Relaxed surfaces of CaCoAuSnPt4 (P4/mmm)

Miller indices refer to the conventional cell with roughly a = 4.1 Å, c = 8.0 Å. A slab's termination, or an adsorbate's site, needn't be the most stable one. Unless it was free, the lattice is the bulk crystal's, which may come from another functional.

A (112) slab (4 Au, 4 Ca, 4 Co, 16 Pt and 4 Sn atoms, net moment 10.1 μB), relaxed in RPBE:
32
Lattice="5.9483 0 0 0 9.9418 0 0 0 22.412" pbc="T T F"
Ca 0 6.447 7.234
Sn 0 1.486 7.412
Co 2.974 1.467 7.692
Pt 1.6 3.736 7.666
Pt 4.349 3.736 7.666
Au 2.974 6.316 7.67
Pt 1.479 9.12 7.89
Pt 4.469 9.12 7.89
Au 0 4.716 9.849
Pt 1.446 1.876 9.874
Pt 4.502 1.876 9.874
Ca 2.974 4.525 10.125
Pt 1.474 7.209 10.064
Pt 4.474 7.209 10.064
Co 0 9.566 10.072
Sn 2.974 9.55 10.123
Pt 1.5 0.218 12.348
Pt 4.448 0.218 12.348
Ca 0 2.902 12.287
Sn 0 7.819 12.289
Co 2.974 7.803 12.34
Pt 1.528 5.551 12.538
Pt 4.42 5.551 12.538
Au 2.974 2.711 12.563
Pt 1.495 8.249 14.522
Pt 4.453 8.249 14.522
Au 0 1.112 14.742
Pt 1.374 3.691 14.746
Pt 4.574 3.691 14.746
Co 0 5.96 14.72
Sn 2.974 5.941 15
Ca 2.974 0.981 15.178

A (112) slab with H added as an adsorbate (4 Au, 4 Ca, 4 Co, 1 H, 16 Pt and 4 Sn atoms, net moment 10 μB), relaxed in RPBE with the first 16 atoms held:
33
Lattice="5.9483 0 0 0 9.9418 0 0 0 22.412" pbc="T T F"
Ca 0 6.447 5.984
Sn 0 1.486 6.162
Co 2.974 1.467 6.442
Pt 1.6 3.736 6.416
Pt 4.349 3.736 6.416
Au 2.974 6.316 6.42
Pt 1.479 9.12 6.64
Pt 4.469 9.12 6.64
Pt 1.446 1.876 8.624
Pt 4.502 1.876 8.624
Au 0 4.716 8.599
Pt 1.474 7.209 8.814
Pt 4.474 7.209 8.814
Co 0 9.566 8.822
Ca 2.974 4.525 8.875
Sn 2.974 9.55 8.873
Ca 5.947 2.907 11.026
Sn 0 7.825 11.049
Pt 1.504 0.207 11.106
Pt 4.443 0.207 11.106
Co 2.973 7.802 11.074
Au 2.972 2.701 11.312
Pt 1.518 5.565 11.301
Pt 4.429 5.566 11.301
Pt 1.521 8.252 13.32
Pt 4.426 8.253 13.32
Au 5.947 1.144 13.473
Pt 1.367 3.681 13.491
Pt 4.578 3.68 13.49
Co 5.947 5.933 13.553
Sn 2.973 5.905 13.737
Ca 2.973 0.984 13.952
H 5.947 7.798 14.238

A (112) slab with H added as an adsorbate (4 Au, 4 Ca, 4 Co, 1 H, 16 Pt and 4 Sn atoms, net moment 10.3 μB), relaxed in RPBE with the first 16 atoms held:
33
Lattice="5.9483 0 0 0 9.9418 0 0 0 22.412" pbc="T T F"
Ca 0 6.447 5.984
Sn 0 1.486 6.162
Co 2.974 1.467 6.442
Pt 1.6 3.736 6.416
Pt 4.349 3.736 6.416
Au 2.974 6.316 6.42
Pt 1.479 9.12 6.64
Pt 4.469 9.12 6.64
Pt 1.446 1.876 8.624
Pt 4.502 1.876 8.624
Au 0 4.716 8.599
Pt 1.474 7.209 8.814
Pt 4.474 7.209 8.814
Co 0 9.566 8.822
Ca 2.974 4.525 8.875
Sn 2.974 9.55 8.873
Sn 0 7.809 11.033
Pt 1.502 0.214 11.094
Pt 4.446 0.214 11.094
Ca 0 2.902 11.073
Co 2.974 7.793 11.093
Au 2.974 2.702 11.322
Pt 1.524 5.545 11.275
Pt 4.424 5.545 11.275
Pt 1.48 8.234 13.274
Pt 4.468 8.234 13.274
Au 0 0.997 13.468
Co 0 5.95 13.496
Pt 1.447 3.647 13.552
Pt 4.502 3.647 13.552
Sn 2.974 5.964 13.744
Ca 2.974 0.929 13.945
H 0 3.797 14.551

A (112) slab with OH added as an adsorbate (4 Au, 4 Ca, 4 Co, 1 H, 1 O, 16 Pt and 4 Sn atoms, net moment 10.3 μB), relaxed in RPBE with the first 16 atoms held:
34
Lattice="5.9483 0 0 0 9.9418 0 0 0 22.412" pbc="T T F"
Ca 0 6.447 5.984
Sn 0 1.486 6.162
Co 2.974 1.467 6.442
Pt 1.6 3.736 6.416
Pt 4.349 3.736 6.416
Au 2.974 6.316 6.42
Pt 1.479 9.12 6.64
Pt 4.469 9.12 6.64
Pt 1.446 1.876 8.624
Pt 4.502 1.876 8.624
Au 0 4.716 8.599
Pt 1.474 7.209 8.814
Pt 4.474 7.209 8.814
Co 0 9.566 8.822
Ca 2.974 4.525 8.875
Sn 2.974 9.55 8.873
Pt 4.438 0.264 11.044
Sn 0.022 7.852 11.026
Pt 1.502 0.274 11.091
Ca 0.047 2.933 11.068
Co 2.985 7.825 11.091
Pt 1.546 5.553 11.33
Pt 4.451 5.584 11.26
Au 3.004 2.728 11.388
Pt 1.504 8.362 13.259
Pt 4.482 8.399 13.259
Co 5.946 6.094 13.448
Au 5.724 1.06 13.459
Pt 4.652 3.805 13.453
Pt 1.515 3.941 13.579
Sn 3.071 6.137 13.745
Ca 2.806 1.121 14.18
O 1.805 2.704 15.384
H 0.934 2.695 15.81
